Relaxed structures: SrSc4Zn5

Films of SrSc4Zn5 were cut with (110) or (101) faces. Each has the bulk's composition, and bare surfaces. Indices refer to the conventional cell of the ordered crystal (P4/mmm). The in-plane lattice was held at the bulk's, and all atoms relaxed.

SrSc4Zn5 (P4/mmm), relaxed in PBEsol:
{"group": "P4/mmm", "cell": {"a": 3.385, "c": 17.03}, "sites": [["Sc", "2g", 0, 0, 0.2168], ["Sc", "2g", 0, 0, 0.4056], ["Sr", "1a", 0, 0, 0], ["Zn", "1d", 0.5, 0.5, 0.5], ["Zn", "2h", 0.5, 0.5, 0.1306], ["Zn", "2h", 0.5, 0.5, 0.3107]]}

The (110) surface of SrSc4Zn5 (P4/mmm), 9.6 Å film, relaxed in r2SCAN:
40
Lattice="17.1666 0 0 0 4.8404 0 0 0 20.1822" pbc="T T F"
Sr 0 2.42 5.681
Zn 2.329 0 6.497
Zn 14.838 0 6.497
Sc 6.979 2.42 6.543
Sc 10.188 2.42 6.543
Zn 5.294 0 6.609
Zn 8.583 0 6.573
Zn 11.873 0 6.609
Sc 3.742 2.42 6.554
Sc 13.424 2.42 6.554
Sr 0 0 8.674
Zn 2.138 2.42 8.719
Zn 15.029 2.42 8.719
Sc 6.965 0 8.921
Sc 10.201 0 8.921
Zn 5.35 2.42 8.899
Zn 8.583 2.42 8.914
Zn 11.817 2.42 8.899
Sc 3.663 0 8.973
Sc 13.504 0 8.973
Sc 3.663 2.42 11.209
Sc 13.504 2.42 11.209
Zn 5.35 0 11.283
Zn 8.583 0 11.268
Zn 11.817 0 11.283
Sc 6.965 2.42 11.261
Sc 10.201 2.42 11.261
Zn 2.138 0 11.464
Zn 15.029 0 11.464
Sr 0 2.42 11.509
Sc 3.742 0 13.628
Sc 6.979 0 13.639
Sc 10.188 0 13.639
Sc 13.424 0 13.628
Zn 5.294 2.42 13.573
Zn 8.583 2.42 13.609
Zn 11.873 2.42 13.573
Zn 2.329 2.42 13.685
Zn 14.838 2.42 13.685
Sr 0 0 14.501

The (110) surface of SrSc4Zn5 (P4/mmm), 9.6 Å film, relaxed in PBEsol:
40
Lattice="17.0303 0 0 0 4.7877 0 0 0 20.1822" pbc="T T F"
Sr 0 2.394 5.788
Zn 2.291 0 6.563
Zn 8.515 0 6.631
Zn 14.74 0 6.563
Sc 3.724 2.394 6.571
Sc 6.923 2.394 6.568
Sc 10.108 2.394 6.568
Sc 13.306 2.394 6.571
Zn 5.266 0 6.655
Zn 11.764 0 6.655
Sr 0 0 8.724
Zn 2.112 2.394 8.715
Zn 14.918 2.394 8.715
Sc 6.909 0 8.947
Sc 10.122 0 8.947
Zn 5.311 2.394 8.896
Zn 8.515 2.394 8.907
Zn 11.719 2.394 8.896
Sc 3.633 0 8.993
Sc 13.397 0 8.993
Sc 3.633 2.394 11.189
Sc 6.909 2.394 11.235
Sc 10.122 2.394 11.235
Sc 13.397 2.394 11.189
Zn 5.311 0 11.286
Zn 8.515 0 11.275
Zn 11.719 0 11.286
Zn 2.112 0 11.467
Zn 14.918 0 11.467
Sr 0 2.394 11.458
Zn 5.266 2.394 13.527
Zn 11.764 2.394 13.527
Sc 3.724 0 13.612
Sc 6.923 0 13.614
Sc 10.108 0 13.614
Sc 13.306 0 13.612
Zn 2.291 2.394 13.619
Zn 8.515 2.394 13.551
Zn 14.74 2.394 13.619
Sr 0 0 14.395

The (101) surface of SrSc4Zn5 (P4/mmm), 10.0 Å film, relaxed in r2SCAN:
30
Lattice="17.5045 0 0 0 3.4227 0 0 0 22.3353" pbc="T T F"
Zn 2.32 1.711 6.483
Sc 9.783 0 6.755
Sc 13.059 0 7.184
Zn 4.918 1.711 7.354
Sr 16.976 0 7.465
Zn 7.878 1.711 7.923
Sc 2.922 0 8.565
Zn 11.28 1.711 8.559
Zn 14.447 1.711 8.831
Sc 6.111 0 9.263
Zn 1.117 1.711 9.836
Sc 9.348 0 9.856
Sc 12.675 0 10.418
Zn 4.104 1.711 10.657
Sr 16.173 0 11.168
Zn 7.421 1.711 11.168
Zn 10.738 1.711 11.678
Sc 2.167 0 11.918
Sc 5.493 0 12.479
Zn 13.724 1.711 12.5
Sc 8.731 0 13.073
Zn 0.395 1.711 13.504
Sc 11.92 0 13.77
Zn 3.562 1.711 13.777
Zn 6.963 1.711 14.413
Sr 15.37 0 14.87
Zn 9.924 1.711 14.981
Sc 1.782 0 15.151
Sc 5.059 0 15.58
Zn 12.522 1.711 15.853

The (101) surface of SrSc4Zn5 (P4/mmm), 10.0 Å film, relaxed in PBEsol:
30
Lattice="17.3635 0 0 0 3.3854 0 0 0 22.3353" pbc="T T F"
Zn 2.297 1.693 6.551
Sc 9.729 0 6.794
Sc 12.962 0 7.234
Zn 4.897 1.693 7.376
Sr 16.847 0 7.509
Zn 7.79 1.693 7.935
Sc 2.923 0 8.621
Zn 11.187 1.693 8.594
Zn 14.346 1.693 8.884
Sc 6.047 0 9.299
Sc 9.258 0 9.841
Zn 1.092 1.693 9.844
Sc 12.566 0 10.428
Zn 4.095 1.693 10.692
Sr 16.043 0 11.168
Zn 7.361 1.693 11.168
Zn 10.627 1.693 11.644
Sc 2.156 0 11.907
Sc 5.464 0 12.494
Zn 13.63 1.693 12.492
Sc 8.676 0 13.037
Zn 0.376 1.693 13.451
Sc 11.799 0 13.714
Zn 3.536 1.693 13.741
Zn 6.932 1.693 14.401
Sr 15.239 0 14.826
Zn 9.825 1.693 14.96
Sc 1.761 0 15.102
Sc 4.993 0 15.541
Zn 12.425 1.693 15.784
